Relaxed structures from a DFT study of one Ta atom on free-standing pristine monolayer h-BN

They can include metastable forms and reference structures, such as a clean host or a free molecule. Learned potentials proposed many of the starting structures, and made any amorphous part.

A slab (B36N36Ta, net moment 1 μB), relaxed in r2SCAN+rVV10:
73
Lattice="14.9964 0 0 -7.4982 12.9873 0 0 0 14" pbc="T T F"
N 3.749 0.743 5.844
N 6.248 0.742 5.834
N 8.746 0.742 5.835
N 11.245 0.743 5.846
B -0.001 1.47 5.848
B 2.502 1.468 5.843
B 4.999 1.464 5.837
B 7.497 1.464 5.834
B 9.996 1.464 5.838
B 12.493 1.468 5.844
N -0.001 2.91 5.826
N 2.499 2.909 5.83
N 4.998 2.907 5.834
N 7.497 2.906 5.835
N 9.996 2.907 5.834
N 12.495 2.909 5.831
B -1.252 3.63 5.825
B 1.25 3.63 5.825
B 3.749 3.629 5.829
B 6.248 3.628 5.835
B 8.746 3.628 5.835
B 11.245 3.629 5.83
N -1.251 5.072 5.819
N 1.249 5.072 5.819
N 3.748 5.071 5.826
N 6.247 5.07 5.835
N 8.747 5.07 5.835
N 11.246 5.071 5.826
B -2.501 5.792 5.822
B -0.001 5.793 5.817
B 2.498 5.792 5.821
B 4.997 5.791 5.831
B 7.497 5.791 5.839
B 9.997 5.791 5.831
N -2.5 7.235 5.82
N -0.001 7.235 5.816
N 2.497 7.235 5.821
N 4.996 7.233 5.833
N 7.497 7.234 5.847
N 9.998 7.233 5.833
B -3.749 7.955 5.827
B -1.25 7.957 5.818
B 1.248 7.957 5.819
B 3.747 7.955 5.828
B 6.245 7.952 5.847
B 8.749 7.952 5.847
N -3.747 9.398 5.829
N -1.25 9.399 5.82
N 1.248 9.399 5.821
N 3.745 9.398 5.83
B -4.994 10.118 5.849
B -2.498 10.121 5.826
B -0.001 10.121 5.822
B 2.496 10.121 5.828
N -2.497 11.564 5.831
N -0.001 11.564 5.826
N 2.495 11.564 5.832
B -3.745 12.286 5.844
B -1.249 12.286 5.83
B 1.247 12.286 5.831
B 3.742 12.286 5.846
N 1.251 0.75 5.855
N 13.743 0.75 5.856
N 6.241 9.394 5.859
N 8.753 9.394 5.858
B 4.992 10.118 5.851
B 7.497 10.101 5.914
N -4.991 11.562 5.856
N 4.989 11.562 5.858
N 7.497 11.564 5.894
B -6.232 12.296 5.912
B 6.23 12.296 5.913
Ta 7.5 11.57 8.184

A slab (B36N36Ta, net moment 3 μB), relaxed in r2SCAN+rVV10:
73
Lattice="14.9964 0 0 -7.4982 12.9873 0 0 0 14" pbc="T T F"
N 3.751 0.7 5.829
N 6.248 0.701 5.82
N 8.746 0.701 5.819
N 11.243 0.7 5.827
B 2.504 1.42 5.849
B 5 1.423 5.826
B 7.497 1.423 5.821
B 9.994 1.423 5.826
B 12.49 1.42 5.848
N 5.001 2.866 5.831
N 7.497 2.866 5.825
N 9.993 2.866 5.831
B 3.753 3.588 5.844
B 6.249 3.588 5.829
B 8.745 3.588 5.83
B 11.24 3.588 5.845
N 3.749 5.032 5.844
N 6.248 5.031 5.833
N 8.746 5.031 5.834
N 11.245 5.032 5.845
B -2.504 5.757 5.845
B -0.001 5.759 5.848
B 2.501 5.757 5.843
B 4.998 5.753 5.837
B 7.497 5.753 5.834
B 9.995 5.753 5.838
N -2.502 7.198 5.832
N -0.001 7.199 5.828
N 2.499 7.199 5.83
N 4.998 7.196 5.833
N 7.497 7.195 5.835
N 9.996 7.196 5.835
B -3.752 7.918 5.831
B -1.252 7.919 5.827
B 1.249 7.919 5.826
B 3.749 7.918 5.829
B 6.247 7.917 5.834
B 8.746 7.917 5.835
N -3.75 9.36 5.828
N -1.251 9.361 5.821
N 1.248 9.361 5.819
N 3.747 9.36 5.825
N 6.247 9.359 5.834
N 8.747 9.359 5.836
B -5 10.08 5.832
B -2.501 10.082 5.823
B -0.001 10.082 5.818
B 2.498 10.081 5.821
B 4.997 10.08 5.83
B 7.497 10.08 5.839
N -4.998 11.522 5.834
N -2.5 11.524 5.821
N -0.002 11.525 5.816
N 2.497 11.524 5.819
N 4.995 11.522 5.831
N 7.497 11.523 5.846
B -6.248 12.241 5.847
B -3.749 12.244 5.828
B -1.251 12.246 5.819
B 1.248 12.246 5.818
B 3.746 12.244 5.825
B 6.245 12.241 5.845
N 1.255 0.696 5.858
N 13.739 0.696 5.856
B -0.002 1.403 5.913
N -0.001 2.866 5.892
N 2.507 2.864 5.855
N 12.487 2.864 5.856
B -1.269 3.598 5.912
B 1.266 3.598 5.912
N -1.253 5.04 5.856
N 1.251 5.04 5.855
Ta 0.008 2.868 8.184

A slab (B36N36Ta, net moment 3 μB), relaxed in r2SCAN+rVV10:
73
Lattice="14.9964 0 0 -7.4982 12.9873 0 0 0 14" pbc="T T F"
N 6.242 0.726 5.83
N 8.738 0.726 5.825
N 11.234 0.726 5.831
B 4.995 1.448 5.844
B 7.49 1.448 5.829
B 9.986 1.448 5.83
B 12.482 1.448 5.845
N 4.99 2.892 5.844
N 7.489 2.891 5.833
N 9.987 2.891 5.834
N 12.486 2.892 5.846
B -1.263 3.617 5.846
B 1.24 3.619 5.849
B 3.742 3.617 5.844
B 6.239 3.613 5.837
B 8.738 3.613 5.834
B 11.236 3.613 5.838
N -1.261 5.059 5.833
N 1.24 5.059 5.829
N 3.74 5.059 5.831
N 6.239 5.056 5.833
N 8.738 5.056 5.835
N 11.237 5.056 5.835
B -2.51 5.778 5.832
B -0.011 5.779 5.828
B 2.491 5.779 5.826
B 4.99 5.778 5.83
B 7.489 5.777 5.834
B 9.987 5.777 5.835
N -2.509 7.22 5.827
N -0.01 7.221 5.821
N 2.489 7.221 5.82
N 4.989 7.22 5.825
N 7.488 7.219 5.834
N 9.988 7.22 5.835
B -3.759 7.94 5.831
B -1.26 7.942 5.823
B 1.24 7.942 5.819
B 3.739 7.942 5.821
B 6.238 7.94 5.83
B 8.738 7.941 5.838
N -3.757 9.382 5.832
N -1.259 9.384 5.821
N 1.24 9.385 5.816
N 3.738 9.384 5.82
N 6.237 9.382 5.831
N 8.738 9.383 5.845
B -5.006 10.101 5.845
B -2.508 10.104 5.827
B -0.01 10.106 5.818
B 2.489 10.106 5.818
B 4.987 10.104 5.826
B 7.486 10.101 5.844
N -2.506 11.547 5.828
N -0.009 11.549 5.82
N 2.489 11.549 5.819
N 4.986 11.547 5.827
B -3.753 12.267 5.848
B -1.257 12.27 5.826
B 1.24 12.271 5.821
B 3.737 12.271 5.826
B 6.233 12.267 5.848
N 1.24 0.727 5.892
N 3.748 0.724 5.855
N 13.728 0.724 5.856
B -0.028 1.458 5.912
B 2.507 1.458 5.912
N -0.012 2.9 5.857
N 2.492 2.9 5.856
N -5.002 11.543 5.856
N 7.482 11.543 5.856
B -6.259 12.25 5.912
Ta 1.247 0.731 8.184

A slab (B36N36Ta, net moment 1 μB), relaxed in r2SCAN+rVV10:
73
Lattice="14.9964 0 0 -7.4982 12.9873 0 0 0 14" pbc="T T F"
N 3.734 0.711 5.83
N 6.231 0.712 5.82
N 8.729 0.712 5.817
N 11.226 0.711 5.824
B 4.983 1.433 5.828
B 7.48 1.434 5.82
B 9.977 1.433 5.823
B 12.473 1.43 5.845
N 4.984 2.876 5.834
N 7.48 2.877 5.825
N 9.976 2.876 5.828
B 3.736 3.599 5.849
B 6.232 3.599 5.831
B 8.728 3.599 5.828
B 11.224 3.599 5.842
N 3.732 5.042 5.849
N 6.231 5.041 5.835
N 8.729 5.042 5.832
N 11.228 5.042 5.842
B -2.521 5.767 5.843
B 2.484 5.767 5.848
B 4.982 5.763 5.84
B 7.48 5.763 5.834
B 9.978 5.763 5.836
N -2.519 7.209 5.831
N -0.018 7.209 5.829
N 2.482 7.209 5.833
N 4.981 7.206 5.835
N 7.48 7.206 5.835
N 9.979 7.206 5.833
B -3.768 7.928 5.829
B -1.269 7.93 5.826
B 1.233 7.93 5.827
B 3.732 7.928 5.831
B 6.231 7.927 5.834
B 8.729 7.927 5.833
N -3.767 9.37 5.825
N -1.268 9.371 5.82
N 1.231 9.371 5.82
N 3.731 9.37 5.825
N 6.23 9.37 5.833
N 8.73 9.37 5.834
B -5.017 10.09 5.83
B -2.518 10.092 5.822
B -0.018 10.092 5.817
B 2.481 10.092 5.82
B 4.98 10.09 5.829
B 7.48 10.091 5.837
N -5.015 11.532 5.832
N -2.517 11.534 5.82
N -0.018 11.535 5.815
N 2.48 11.534 5.817
N 4.979 11.532 5.828
N 7.48 11.533 5.844
B -6.264 12.251 5.845
B -3.766 12.254 5.827
B -1.267 12.256 5.818
B 1.231 12.256 5.816
B 3.729 12.254 5.823
B 6.228 12.251 5.842
N 1.238 0.706 5.858
N 13.722 0.706 5.853
B -0.019 1.413 5.913
B 2.487 1.43 5.852
N -0.018 2.877 5.894
N 2.49 2.874 5.861
N 12.47 2.874 5.853
B -1.286 3.608 5.91
B 1.249 3.608 5.917
N -1.27 5.05 5.856
N 1.234 5.05 5.86
B -0.018 5.77 5.85
Ta -0.018 2.869 8.185

A slab (B36N36Ta, net moment 3 μB), relaxed in r2SCAN+rVV10:
73
Lattice="14.9964 0 0 -7.4982 12.9873 0 0 0 14" pbc="T T F"
B 0.374 2.612 5.204
N 0.983 3.377 6.088
Ta -0.115 1.816 7.173
B 1.492 3.734 7.393
N 1.323 0.718 7.9
N 2.594 2.892 7.938
N 13.543 0.642 8.017
N 1.273 5.058 7.993
B 2.567 1.455 8.063
B -1.297 3.534 8.233
B 0.009 5.717 8.208
N 7.461 11.552 8.237
B -6.265 12.264 8.154
B 3.78 3.602 8.311
N -1.253 4.974 8.295
B 2.496 5.759 8.298
N -5.024 11.534 8.327
B 6.163 12.224 8.256
N 3.756 0.711 8.383
B 12.376 1.384 8.371
N 12.43 2.845 8.387
N 3.756 5.045 8.369
B -2.507 5.72 8.432
N -0.017 7.159 8.41
N 8.722 9.373 8.436
B -5.022 10.086 8.414
B 7.472 10.102 8.403
B -3.768 12.251 8.419
B 11.194 3.583 8.544
N 11.227 5.02 8.528
B 4.99 5.761 8.539
N -2.516 7.168 8.457
N 2.481 7.186 8.507
N 9.977 7.195 8.529
B -3.766 7.905 8.487
B -1.265 7.888 8.475
B 1.225 7.893 8.507
B 8.727 7.927 8.52
N -3.774 9.353 8.473
N 6.228 9.371 8.517
B -2.523 10.069 8.526
N 4.946 11.503 8.528
N 11.168 0.68 8.648
B 4.992 1.429 8.556
N 4.996 2.871 8.568
N 6.236 5.038 8.637
B 7.482 5.761 8.637
B 9.977 5.753 8.582
N 4.985 7.203 8.58
N 7.482 7.205 8.578
B 3.726 7.907 8.585
B 6.232 7.927 8.567
N -1.277 9.336 8.555
N 1.215 9.335 8.623
N 3.717 9.346 8.64
B -0.032 10.06 8.63
B 4.963 10.067 8.572
N -2.529 11.517 8.551
B 3.695 12.221 8.638
N 6.221 0.694 8.697
B 9.938 1.414 8.731
N 9.957 2.86 8.69
B 6.234 3.595 8.67
B 8.717 3.59 8.717
N 8.729 5.034 8.663
B 2.462 10.058 8.668
N -0.039 11.505 8.708
N 2.454 11.501 8.723
B -1.282 12.236 8.658
N 8.701 0.688 8.796
B 7.463 1.419 8.764
N 7.473 2.866 8.759
B 1.207 12.229 8.753

A slab (B36N36Ta, net moment 3 μB), relaxed in r2SCAN+rVV10:
73
Lattice="14.9964 0 0 -7.4982 12.9873 0 0 0 14" pbc="T T F"
B 0 2.561 5.709
Ta 0.001 0.603 5.877
N -0.001 3.223 6.945
N 1.382 0.569 7.285
N 13.613 0.57 7.282
B -1.275 3.686 7.507
B 1.273 3.685 7.508
B 2.512 1.411 7.567
B 12.482 1.412 7.563
N 2.483 2.881 7.598
N 12.511 2.881 7.596
B -6.197 12.196 7.728
B 6.195 12.196 7.724
N 7.497 11.515 7.773
N 3.747 0.707 7.897
N 11.246 0.707 7.89
B 3.731 3.585 7.864
B 11.263 3.586 7.864
B 4.994 1.425 7.984
B 9.999 1.425 7.979
N 4.987 2.868 7.952
N 7.497 2.867 8.047
N 10.006 2.868 7.95
B 6.241 3.585 8.029
B 8.752 3.585 8.029
N 3.743 5.027 8.017
N 11.251 5.027 8.02
N -1.26 5.056 7.954
N 1.257 5.056 7.953
B -0.001 5.77 8.039
B 7.497 10.073 8.004
N 4.981 11.5 8.043
B -3.747 12.25 8.043
B 3.744 12.249 8.034
N 6.245 0.706 8.095
N 8.749 0.706 8.091
B 7.497 1.425 8.08
N 6.245 5.028 8.071
N 8.748 5.028 8.073
B 4.995 5.746 8.096
B 7.497 5.746 8.102
B 9.999 5.746 8.1
B -2.507 5.761 8.089
B 2.504 5.761 8.086
N 7.497 7.189 8.138
B 6.248 7.91 8.149
N 6.248 9.355 8.108
N 8.745 9.355 8.114
B 4.991 10.068 8.144
N -4.984 11.5 8.052
N -2.502 7.196 8.233
N -0.001 7.199 8.222
N 2.499 7.196 8.226
N 4.997 7.189 8.175
N 9.997 7.189 8.182
B -3.751 7.913 8.231
B 3.748 7.913 8.222
B 8.746 7.91 8.154
N -3.748 9.354 8.249
N 3.745 9.354 8.237
B -4.994 10.068 8.154
B 2.499 10.086 8.241
N -2.502 11.53 8.182
N -0.001 11.53 8.224
N 2.499 11.53 8.172
B -1.252 12.252 8.169
B 1.249 12.251 8.164
B -1.253 7.921 8.259
B 1.25 7.921 8.255
N -1.252 9.364 8.291
N 1.249 9.364 8.286
B -2.502 10.086 8.251
B -0.002 10.087 8.273

A slab (B36N36Ta, net moment 1 μB), relaxed in r2SCAN+rVV10:
73
Lattice="14.9964 0 0 -7.4982 12.9873 0 0 0 14" pbc="T T F"
Ta -0.003 2.862 5.818
N 1.251 0.691 8.145
N 13.735 0.691 8.144
B -0.005 1.399 8.089
B 12.486 1.416 8.15
N -0.005 2.862 8.11
N 2.503 2.86 8.146
N 12.483 2.86 8.143
B -1.272 3.594 8.089
B 1.262 3.594 8.09
N -1.257 5.036 8.145
N 1.247 5.036 8.146
N 3.747 0.696 8.172
N 6.245 0.697 8.178
N 8.742 0.697 8.177
N 11.239 0.696 8.17
B 2.5 1.416 8.153
B 4.996 1.419 8.173
B 7.493 1.419 8.176
B 9.99 1.419 8.171
N 4.997 2.862 8.168
N 7.493 2.862 8.172
N 9.99 2.862 8.166
B 3.75 3.584 8.156
B 6.245 3.584 8.168
B 8.742 3.584 8.167
B 11.237 3.584 8.153
N 3.746 5.028 8.156
N 6.244 5.027 8.164
N 8.742 5.027 8.163
N 11.241 5.028 8.154
B 4.995 5.749 8.161
B 7.493 5.749 8.163
B 9.992 5.749 8.16
B -2.508 5.753 8.155
B -0.005 5.755 8.153
B 2.498 5.753 8.156
N -2.506 7.194 8.168
N -0.005 7.195 8.173
N 2.496 7.194 8.169
N 4.994 7.192 8.164
N 7.493 7.191 8.162
N 9.992 7.192 8.164
B -3.755 7.914 8.169
B -1.256 7.915 8.174
B 1.246 7.915 8.174
B 3.745 7.914 8.168
B 6.244 7.913 8.163
B 8.743 7.913 8.164
N -3.754 9.356 8.173
N -1.255 9.357 8.179
N 1.245 9.357 8.179
N 3.744 9.356 8.172
N 6.244 9.355 8.164
N 8.743 9.355 8.164
B -5.003 10.076 8.169
B -2.504 10.077 8.178
B -0.005 10.078 8.181
B 2.495 10.077 8.177
B 4.994 10.076 8.167
B 7.493 10.076 8.16
N -5.002 11.518 8.168
N -2.503 11.52 8.179
N -0.005 11.52 8.182
N 2.494 11.52 8.178
N 4.992 11.518 8.166
N 7.493 11.519 8.154
B -6.251 12.237 8.155
B -3.753 12.24 8.174
B -1.254 12.242 8.18
B 1.244 12.242 8.179
B 3.743 12.24 8.171
B 6.241 12.237 8.154

A slab (B36N36Ta, net moment 3 μB), relaxed in r2SCAN+rVV10:
73
Lattice="14.9964 0 0 -7.4982 12.9873 0 0 0 14" pbc="T T F"
B 0 3.137 5.631
Ta 0 1.131 6.177
N -0.001 3.058 7.203
N 1.445 0.607 7.36
N 13.55 0.607 7.358
B 2.571 1.408 7.741
B 12.423 1.408 7.738
B -1.275 3.633 7.682
B 1.273 3.633 7.683
B -6.192 12.205 7.73
B 6.189 12.205 7.728
N 2.505 2.865 7.791
N 12.489 2.865 7.788
N 7.497 11.53 7.758
B 3.747 3.582 8.04
B 11.247 3.582 8.038
N -1.258 5.032 8.021
N 1.256 5.032 8.022
B 7.497 10.083 7.991
N 3.776 0.697 8.08
N 11.218 0.697 8.076
N 3.749 5.023 8.134
N 11.245 5.023 8.133
B -2.505 5.748 8.146
B -0.001 5.75 8.083
B 2.502 5.748 8.147
N 6.25 9.36 8.103
N 8.744 9.36 8.105
N -4.983 11.5 8.062
N 4.98 11.5 8.059
B -3.737 12.237 8.143
B 3.735 12.237 8.139
B 5.012 1.421 8.199
B 9.982 1.421 8.196
N 4.996 2.863 8.166
N 9.997 2.863 8.163
B 6.246 3.585 8.227
B 8.747 3.585 8.226
N 6.248 5.027 8.217
N 8.746 5.027 8.216
B 4.998 5.746 8.198
B 7.497 5.749 8.214
B 9.996 5.746 8.198
N -0.001 7.183 8.241
N 4.999 7.191 8.222
N 7.497 7.192 8.188
N 9.994 7.191 8.223
B 6.249 7.914 8.177
B 8.745 7.914 8.178
B -4.993 10.065 8.155
B 4.991 10.065 8.153
N 6.252 0.697 8.315
N 8.742 0.697 8.313
B 7.497 1.421 8.309
N 7.497 2.864 8.273
N -2.501 7.186 8.256
N 2.499 7.186 8.255
B -3.75 7.907 8.255
B -1.251 7.906 8.284
B 1.248 7.906 8.283
B 3.748 7.907 8.253
N -3.749 9.349 8.268
N -1.251 9.349 8.342
N 1.248 9.349 8.341
N 3.746 9.349 8.265
B -2.5 10.072 8.307
B 2.497 10.072 8.304
N -2.498 11.517 8.292
N 2.495 11.517 8.289
B -1.249 12.24 8.333
B 1.246 12.24 8.331
B -0.001 10.072 8.355
N -0.001 11.517 8.369

A slab (B36N36Ta, net moment 1 μB), relaxed in r2SCAN+rVV10:
73
Lattice="14.9964 0 0 -7.4982 12.9873 0 0 0 14" pbc="T T F"
Ta 7.508 11.577 5.817
N 1.261 0.759 8.145
N 13.753 0.759 8.145
N 6.251 9.402 8.145
N 8.763 9.402 8.144
B 7.507 10.11 8.088
N -4.981 11.571 8.144
N 4.999 11.571 8.145
N 7.507 11.573 8.108
B -6.222 12.305 8.088
B 6.24 12.305 8.088
N 3.759 0.751 8.155
N 6.258 0.751 8.165
N 8.756 0.751 8.166
N 11.255 0.751 8.156
B 0.009 1.479 8.152
B 2.512 1.477 8.156
B 5.009 1.473 8.162
B 7.507 1.472 8.165
B 10.006 1.473 8.162
B 12.503 1.477 8.156
N 0.009 2.918 8.173
N 2.51 2.918 8.17
N 5.008 2.916 8.166
N 7.507 2.915 8.165
N 10.006 2.916 8.165
N 12.505 2.918 8.168
B -1.242 3.639 8.173
B 1.26 3.639 8.174
B 3.759 3.638 8.17
B 6.258 3.636 8.165
B 8.757 3.636 8.165
B 11.255 3.638 8.169
N -1.241 5.081 8.179
N 1.259 5.081 8.18
N 3.758 5.08 8.175
N 6.257 5.079 8.166
N 8.757 5.079 8.165
N 11.256 5.08 8.172
B -2.491 5.801 8.177
B 0.009 5.802 8.181
B 2.508 5.801 8.179
B 5.007 5.8 8.17
B 7.507 5.8 8.161
B 10.007 5.8 8.168
N -2.49 7.244 8.178
N 0.009 7.244 8.183
N 2.507 7.244 8.181
N 5.006 7.242 8.169
N 7.507 7.243 8.154
N 10.009 7.242 8.167
B -3.739 7.964 8.172
B -1.24 7.965 8.18
B 1.258 7.965 8.182
B 3.757 7.964 8.175
B 6.255 7.961 8.155
B 8.759 7.961 8.154
N -3.737 9.407 8.17
N -1.24 9.408 8.178
N 1.258 9.408 8.18
N 3.755 9.407 8.173
B -4.984 10.127 8.151
B -2.488 10.13 8.172
B 0.009 10.13 8.178
B 2.506 10.13 8.175
B 5.002 10.127 8.152
N -2.487 11.573 8.168
N 0.009 11.573 8.174
N 2.505 11.573 8.17
B -3.735 12.295 8.155
B -1.239 12.295 8.169
B 1.257 12.295 8.17
B 3.752 12.295 8.156

A slab (B36N36Ta, net moment 3 μB), relaxed in r2SCAN+rVV10:
73
Lattice="14.9964 0 0 -7.4982 12.9873 0 0 0 14" pbc="T T F"
Ta 13.763 0.716 5.816
N 1.274 0.719 8.143
N 11.254 0.719 8.144
N 13.762 0.722 8.108
B 0.033 1.453 8.087
B 12.495 1.453 8.088
N 0.018 2.895 8.144
N 12.511 2.895 8.144
N 5.008 11.538 8.145
N 7.52 11.538 8.144
B 6.264 12.245 8.088
N 3.768 0.721 8.167
N 6.264 0.722 8.173
N 8.761 0.721 8.168
B 2.521 1.444 8.154
B 5.016 1.444 8.168
B 7.512 1.444 8.169
B 10.008 1.444 8.155
N 2.516 2.887 8.154
N 5.015 2.886 8.165
N 7.513 2.886 8.165
N 10.012 2.887 8.155
B -1.234 3.615 8.152
B 1.269 3.612 8.155
B 3.766 3.608 8.162
B 6.264 3.608 8.165
B 8.763 3.608 8.162
B 11.26 3.612 8.155
N -1.234 5.054 8.173
N 1.267 5.054 8.169
N 3.765 5.051 8.166
N 6.264 5.051 8.165
N 8.763 5.051 8.166
N 11.262 5.054 8.169
B -2.485 5.774 8.174
B 0.017 5.774 8.174
B 2.516 5.773 8.17
B 5.015 5.772 8.166
B 7.514 5.772 8.166
B 10.012 5.773 8.17
N -2.484 7.216 8.18
N 0.016 7.216 8.181
N 2.515 7.215 8.175
N 5.014 7.215 8.167
N 7.514 7.215 8.166
N 10.014 7.215 8.174
B -3.733 7.937 8.178
B -1.234 7.937 8.182
B 1.265 7.937 8.179
B 3.764 7.935 8.171
B 6.264 7.936 8.163
B 8.764 7.935 8.17
N -3.733 9.379 8.18
N -1.234 9.38 8.184
N 1.265 9.379 8.181
N 3.763 9.377 8.17
N 6.264 9.378 8.156
N 8.766 9.377 8.169
B -4.982 10.099 8.173
B -2.483 10.101 8.181
B 0.015 10.101 8.182
B 2.514 10.099 8.175
B 5.012 10.096 8.157
B 7.516 10.096 8.156
N -4.98 11.543 8.171
N -2.483 11.544 8.179
N 0.015 11.544 8.179
N 2.512 11.543 8.172
B -6.227 12.262 8.151
B -3.731 12.266 8.172
B -1.234 12.266 8.177
B 1.263 12.266 8.173
B 3.759 12.262 8.152
